Relaxed structures: F-43m AlP(111)B on Pnma YCuS2(001)

8 cells of AlP(111)B on 2 of YCuS2(001), with [10-1] along [010]; the film is strained by +1.7% and +0.1% in the plane and −0.3% along its normal. The learned potential PET-MAD placed the film on the substrate, for up to three pairs of terminations. DFT then relaxed up to 6 Å on each side of the interface, with the rest of the substrate held and the rest of the film rigid, and the same atoms of each slab alone.

The interface (56 Al, 24 Cu, 56 P, 48 S and 24 Y atoms), relaxed in r2SCAN+rVV10:
208
Lattice="7.8602 0 0 0 13.3977 0 0 0 57.6" pbc="T T F"
Cu 2.939 6.168 6.999
Cu 6.869 6.168 6.999
S 2.943 3.986 7.296
S 6.873 3.986 7.296
S 0.977 7.311 7.388
S 4.907 7.311 7.388
Y 0.978 4.747 8.809
Y 4.908 4.747 8.809
Y 2.943 8.264 9.071
Y 6.873 8.264 9.071
Cu 0.983 0.521 10.138
Cu 4.913 0.521 10.138
S 0.977 9.412 10.432
S 4.907 9.412 10.432
S 2.945 6.092 10.529
S 6.875 6.092 10.529
S 2.948 12.848 10.512
S 6.878 12.848 10.512
S 0.981 2.71 10.581
S 4.911 2.71 10.581
Cu 0.977 7.266 11.323
Cu 4.907 7.266 11.323
Y 2.946 1.8 12.145
Y 6.876 1.8 12.145
Y 0.982 11.582 12.056
Y 4.912 11.582 12.056
Cu 2.948 6.092 12.868
Cu 6.878 6.092 12.868
S 0.983 0.514 13.641
S 4.913 0.514 13.641
S 2.948 10.664 13.588
S 6.878 10.664 13.588
S 2.948 3.965 13.72
S 6.878 3.965 13.72
S 0.983 7.213 13.667
S 4.913 7.213 13.667
Cu 2.948 12.78 14.445
Cu 6.878 12.78 14.445
Y 0.983 4.905 15.239
Y 4.913 4.905 15.239
Y 2.948 8.492 15.183
Y 6.878 8.492 15.183
Cu 0.983 0.618 15.977
Cu 4.913 0.618 15.977
S 0.983 9.433 16.703
S 4.913 9.433 16.703
S 0.983 2.734 16.834
S 4.913 2.734 16.834
S 2.948 6.185 16.756
S 6.878 6.185 16.756
S 2.948 12.884 16.781
S 6.878 12.884 16.781
Cu 0.983 7.317 17.56
Cu 4.913 7.317 17.56
Y 0.983 11.604 18.298
Y 4.913 11.604 18.298
Y 2.948 1.793 18.354
Y 6.878 1.793 18.354
Cu 2.948 6.081 19.092
Cu 6.878 6.081 19.092
S 2.948 10.664 19.817
S 6.878 10.664 19.817
S 0.983 0.514 19.87
S 4.913 0.514 19.87
S 2.948 3.965 19.949
S 6.878 3.965 19.949
S 0.983 7.213 19.896
S 4.913 7.213 19.896
Cu 2.948 12.791 20.658
Cu 6.878 12.791 20.658
Y 2.95 8.501 21.415
Y 6.875 8.501 21.415
Y 0.983 4.893 21.478
Y 4.913 4.894 21.479
Cu 0.986 0.572 22.204
Cu 4.916 0.576 22.2
S 2.949 6.161 23.043
S 6.877 6.161 23.043
S 0.983 9.415 22.959
S 4.913 9.425 22.962
S 2.953 12.791 22.987
S 6.878 12.791 22.986
S 0.986 2.709 23.107
S 4.916 2.71 23.108
Cu 0.983 7.215 23.405
Cu 4.913 7.224 23.408
Y 2.952 1.552 24.475
Y 6.881 1.552 24.475
Y 0.987 11.492 24.702
Y 4.916 11.506 24.724
S 0.987 0.554 26.084
S 4.917 0.578 26.097
S 2.949 10.677 26.205
S 6.884 10.677 26.204
Cu 2.908 12.847 26.856
Cu 6.926 12.847 26.856
P 0.995 3.007 28.953
P 2.92 6.227 28.986
P 6.932 6.228 28.987
P 4.926 9.642 28.98
P 3.022 12.941 29.111
P 6.826 12.941 29.111
Al 2.476 1.605 30.013
Al 7.374 1.605 30.012
Al 0.996 5.181 29.957
Al 4.926 5.653 29.979
Al 3.405 8.247 29.974
Al 6.446 8.247 29.975
Al 4.925 11.776 30
Al 0.994 12.352 30.04
P 2.986 1.847 32.301
P 6.866 1.847 32.301
P 4.926 5.142 32.29
P 0.996 5.17 32.327
P 2.927 8.532 32.28
P 6.925 8.532 32.28
P 0.995 11.84 32.329
P 4.925 11.866 32.353
Al 0.996 0.724 33.077
Al 4.926 0.705 33.081
Al 2.946 4.087 33.086
Al 6.906 4.087 33.086
Al 0.996 7.396 33.082
Al 4.926 7.419 33.067
Al 2.976 10.759 33.089
Al 6.875 10.759 33.089
P 0.996 0.723 35.453
P 4.926 0.723 35.453
P 2.961 4.073 35.453
P 6.891 4.073 35.453
P 0.996 7.422 35.453
P 4.926 7.422 35.453
P 2.961 10.772 35.453
P 6.891 10.772 35.453
Al 0.996 2.966 36.228
Al 4.926 2.966 36.228
Al 2.961 6.315 36.228
Al 6.891 6.315 36.228
Al 0.996 9.665 36.228
Al 4.926 9.665 36.228
Al 2.961 13.014 36.228
Al 6.891 13.014 36.228
P 0.996 2.956 38.597
P 4.926 2.956 38.597
P 2.961 6.306 38.597
P 6.891 6.306 38.597
P 0.996 9.655 38.597
P 4.926 9.655 38.597
P 2.961 13.005 38.597
P 6.891 13.005 38.597
Al 2.961 1.849 39.371
Al 6.891 1.849 39.371
Al 0.996 5.199 39.371
Al 4.926 5.199 39.371
Al 2.961 8.548 39.371
Al 6.891 8.548 39.371
Al 0.996 11.898 39.371
Al 4.926 11.898 39.371
P 2.961 1.84 41.741
P 6.891 1.84 41.741
P 0.996 5.189 41.741
P 4.926 5.189 41.741
P 2.961 8.539 41.741
P 6.891 8.539 41.741
P 0.996 11.888 41.741
P 4.926 11.888 41.741
Al 0.996 0.733 42.515
Al 4.926 0.733 42.515
Al 2.961 4.082 42.515
Al 6.891 4.082 42.515
Al 0.996 7.432 42.515
Al 4.926 7.432 42.515
Al 2.961 10.781 42.515
Al 6.891 10.781 42.515
P 0.996 0.723 44.885
P 4.926 0.723 44.885
P 2.961 4.073 44.885
P 6.891 4.073 44.885
P 0.996 7.422 44.885
P 4.926 7.422 44.885
P 2.961 10.772 44.885
P 6.891 10.772 44.885
Al 4.926 2.971 45.277
Al 0.996 9.67 45.277
Al 0.996 2.939 45.761
Al 2.985 6.33 45.761
Al 6.868 6.33 45.76
Al 4.926 9.637 45.761
Al 2.938 13.029 45.76
Al 6.915 13.029 45.761
P 4.925 2.981 47.478
P 0.995 9.68 47.478
P 0.992 2.898 48.256
P 3.01 6.359 48.257
P 6.837 6.359 48.256
P 4.922 9.597 48.256
P 2.907 13.058 48.256
P 6.94 13.058 48.257
Al 0.993 5.21 48.386
Al 4.923 11.908 48.386
Al 3.326 2.073 48.91
Al 6.52 2.071 48.911
Al 4.926 4.812 48.912
Al 2.59 8.77 48.911
Al 7.256 8.771 48.91
Al 0.996 11.511 48.912
P 4.927 2.989 50.602
P 0.997 9.688 50.602

The strained slab of F-43m AlP(111)B alone (56 Al and 56 P atoms), relaxed in r2SCAN+rVV10:
112
Lattice="7.8602 0 0 0 13.3977 0 0 0 35.84" pbc="T T F"
P 0.999 2.996 7.128
P 2.92 6.255 7.138
P 6.938 6.256 7.139
P 4.929 9.694 7.128
P 3.009 12.956 7.139
P 6.851 12.955 7.139
Al 2.518 1.581 8.107
Al 7.341 1.581 8.108
Al 0.999 5.179 8.099
Al 4.929 5.669 8.106
Al 3.411 8.278 8.107
Al 6.447 8.279 8.107
Al 4.93 11.878 8.099
Al 1 12.369 8.106
P 2.997 1.852 10.408
P 6.865 1.851 10.408
P 4.931 5.143 10.412
P 2.936 8.55 10.408
P 6.927 8.55 10.408
P 1.001 11.843 10.412
P 1.001 5.182 10.46
P 4.932 11.88 10.46
Al 1.002 0.726 11.186
Al 4.931 0.709 11.2
Al 2.949 4.086 11.201
Al 6.914 4.086 11.201
Al 1.002 7.408 11.2
Al 4.931 7.424 11.186
Al 2.984 10.785 11.201
Al 6.879 10.785 11.201
P 1.005 0.73 13.569
P 4.935 0.73 13.569
P 2.97 4.08 13.569
P 6.9 4.08 13.569
P 1.005 7.429 13.569
P 4.935 7.429 13.569
P 2.97 10.779 13.569
P 6.9 10.779 13.569
Al 1.005 2.973 14.343
Al 4.935 2.973 14.343
Al 2.97 6.322 14.343
Al 6.9 6.322 14.343
Al 1.005 9.672 14.343
Al 4.935 9.672 14.343
Al 2.97 13.021 14.343
Al 6.9 13.021 14.343
P 1.005 2.963 16.713
P 4.935 2.963 16.713
P 2.97 6.313 16.713
P 6.9 6.313 16.713
P 1.005 9.662 16.713
P 4.935 9.662 16.713
P 2.97 13.011 16.713
P 6.9 13.011 16.713
Al 2.97 1.856 17.487
Al 6.9 1.856 17.487
Al 1.005 5.206 17.487
Al 4.935 5.206 17.487
Al 2.97 8.555 17.487
Al 6.9 8.555 17.487
Al 1.005 11.905 17.487
Al 4.935 11.905 17.487
P 2.97 1.847 19.857
P 6.9 1.847 19.857
P 1.005 5.196 19.857
P 4.935 5.196 19.857
P 2.97 8.546 19.857
P 6.9 8.546 19.857
P 1.005 11.895 19.857
P 4.935 11.895 19.857
Al 1.005 0.74 20.631
Al 4.935 0.74 20.631
Al 2.97 4.089 20.631
Al 6.9 4.089 20.631
Al 1.005 7.439 20.631
Al 4.935 7.439 20.631
Al 2.97 10.788 20.631
Al 6.9 10.788 20.631
P 1.005 0.73 23
P 4.935 0.73 23
P 2.97 4.08 23
P 6.9 4.08 23
P 1.005 7.429 23
P 4.935 7.429 23
P 2.97 10.779 23
P 6.9 10.779 23
Al 4.935 2.978 23.393
Al 1.005 9.677 23.393
Al 1.006 2.946 23.877
Al 2.994 6.338 23.877
Al 6.877 6.337 23.875
Al 4.936 9.645 23.877
Al 2.947 13.036 23.875
Al 6.924 13.036 23.877
P 4.934 2.988 25.594
P 1.004 9.687 25.594
P 1.002 2.905 26.372
P 3.019 6.366 26.373
P 6.847 6.366 26.372
P 4.932 9.604 26.372
P 2.917 13.065 26.372
P 6.949 13.065 26.373
Al 1.003 5.217 26.502
Al 4.933 11.915 26.502
Al 3.335 2.08 27.026
Al 6.53 2.078 27.027
Al 4.936 4.819 27.028
Al 2.6 8.777 27.027
Al 7.265 8.778 27.026
Al 1.006 11.518 27.028
P 4.936 2.997 28.718
P 1.006 9.695 28.718
